Relaxed surfaces of Cs4Sb2AgCl12 (P4/mmm)

Miller indices refer to the conventional cell with roughly a = 10.5 Å, c = 10.5 Å. A slab's termination, or an adsorbate's site, needn't be the most stable one. Unless it was free, the lattice is the bulk crystal's, which may come from another functional.

A (111) slab (4 Ag, 48 Cl, 16 Cs and 8 Sb atoms), relaxed in r2SCAN with the first 34 atoms held:
76
Lattice="14.9431 0 0 7.4715 12.9891 0 0 0 28.6035" pbc="T T F"
Cl 3.736 0.006 12.727
Cl 11.207 0.006 12.727
Cl 5.656 3.349 12.731
Cl 9.287 3.349 12.731
Cl 13.128 3.349 12.731
Cl 16.758 3.349 12.731
Cs 3.736 6.481 12.714
Cs 11.207 6.481 12.714
Cs 7.472 0.157 12.834
Cs 14.943 0.157 12.834
Cl 7.472 6.54 12.755
Cl 14.943 6.54 12.755
Cl 9.346 9.818 12.768
Cl 13.068 9.818 12.768
Cl 16.818 9.818 12.768
Cl 20.54 9.818 12.768
Ag 7.472 8.739 14.302
Ag 14.943 8.739 14.302
Cs 7.472 4.332 15.77
Cs 14.943 4.332 15.77
Cl 5.597 7.661 15.835
Cl 9.346 7.661 15.835
Cl 13.068 7.661 15.835
Cl 16.818 7.661 15.835
Cl 7.472 10.939 15.848
Cl 14.943 10.939 15.848
Cl 1.815 1.14 15.873
Cl 5.656 1.14 15.873
Cl 9.287 1.14 15.873
Cl 13.128 1.14 15.873
Cl 3.736 4.484 15.876
Cl 11.207 4.484 15.876
Cs 11.207 10.997 15.89
Cs 18.679 10.997 15.89
Cl 9.796 12.112 9.129
Cl 20.09 12.112 9.129
Ag 7.472 12.472 9.194
Cl 14.943 2.212 9.793
Cl 7.472 2.311 9.839
Cl 5.67 5.417 9.805
Cl 9.273 5.417 9.805
Cl 13.109 5.401 9.763
Cl 16.777 5.401 9.763
Cs 14.943 8.603 9.759
Cl 11.325 8.703 9.779
Cl 18.561 8.703 9.779
Cs 7.472 8.56 9.897
Cl 13.206 11.896 9.869
Cl 16.68 11.896 9.869
Cs 3.765 2.283 9.954
Cs 11.178 2.283 9.954
Sb 7.472 4.353 11.229
Sb 14.943 4.378 11.208
Sb 11.347 10.884 11.167
Sb 18.539 10.884 11.167
Sb 7.472 0.136 17.375
Sb 14.943 0.111 17.395
Sb 3.875 6.595 17.436
Sb 11.068 6.595 17.436
Cs 3.765 2.206 18.65
Cs 11.178 2.206 18.65
Cl 5.734 5.582 18.734
Cl 9.209 5.582 18.734
Cs 14.943 8.919 18.706
Cl 7.472 2.178 18.764
Cl 14.943 2.278 18.811
Cl 11.089 8.776 18.824
Cl 18.797 8.776 18.824
Cs 7.472 8.875 18.844
Cl 9.306 12.078 18.84
Cl 13.142 12.062 18.799
Cl 16.744 12.062 18.799
Cl 20.581 12.078 18.84
Ag 14.943 5.006 19.41
Cl 12.619 5.367 19.474
Cl 17.268 5.367 19.474

A (111) slab (4 Ag, 48 Cl, 16 Cs and 8 Sb atoms), relaxed in r2SCAN with the first 38 atoms held:
76
Lattice="14.9431 0 0 7.4715 12.9891 0 0 0 27.1355" pbc="T T F"
Cs 11.207 10.779 11.246
Cs 18.679 10.779 11.246
Cl 1.875 1.126 11.3
Cl 5.597 1.126 11.3
Cl 9.346 1.126 11.3
Cl 13.068 1.126 11.3
Cl 3.736 4.303 11.259
Cl 11.207 4.303 11.259
Cl 5.656 7.647 11.263
Cl 9.287 7.647 11.263
Cl 13.128 7.647 11.263
Cl 16.758 7.647 11.263
Cl 7.472 10.837 11.287
Cl 14.943 10.837 11.287
Cs 7.472 4.455 11.366
Cs 14.943 4.455 11.366
Ag 7.472 0.048 12.834
Ag 14.943 0.048 12.834
Cs 7.472 8.63 14.302
Cs 14.943 8.63 14.302
Cl 7.472 2.248 14.381
Cl 14.943 2.248 14.381
Cs 3.736 2.306 14.422
Cs 11.207 2.306 14.422
Cl 5.656 5.438 14.405
Cl 9.287 5.438 14.405
Cl 13.128 5.438 14.405
Cl 16.758 5.438 14.405
Cl 11.207 8.781 14.408
Cl 18.679 8.781 14.408
Cl 9.346 11.959 14.367
Cl 13.068 11.959 14.367
Cl 16.818 11.959 14.367
Cl 20.54 11.959 14.367
Sb 7.472 4.394 15.89
Sb 14.943 4.394 15.89
Sb 11.207 10.888 15.89
Sb 18.679 10.888 15.89
Cl 3.736 0.106 8.308
Cl 11.207 0.106 8.308
Cl 1.93 3.263 8.346
Cl 5.542 3.263 8.346
Cl 9.401 3.263 8.346
Cl 13.013 3.263 8.346
Cl 5.656 9.721 8.323
Cl 9.287 9.721 8.323
Cl 13.127 9.721 8.323
Cl 16.759 9.721 8.323
Cs 7.472 0.008 8.392
Cs 14.943 0.008 8.392
Cl 7.472 6.598 8.361
Cl 14.943 6.598 8.361
Cs 11.207 6.548 8.47
Cs 18.679 6.548 8.47
Sb 3.736 2.241 9.722
Sb 11.207 2.241 9.722
Sb 7.472 8.66 9.74
Sb 14.943 8.66 9.74
Cl 3.736 0.054 17.281
Cl 11.207 0.054 17.281
Cs 7.472 0.197 17.348
Cs 14.943 0.197 17.348
Cl 1.864 3.208 17.254
Cl 5.608 3.208 17.254
Cl 9.335 3.208 17.254
Cl 13.079 3.208 17.254
Cs 3.736 6.275 17.264
Cs 11.207 6.275 17.264
Cl 9.38 9.944 17.58
Cl 13.034 9.944 17.58
Cl 16.852 9.944 17.58
Cl 20.506 9.944 17.58
Ag 7.472 8.414 17.941
Ag 14.943 8.414 17.941
Cl 7.472 6.055 18.175
Cl 14.943 6.055 18.175
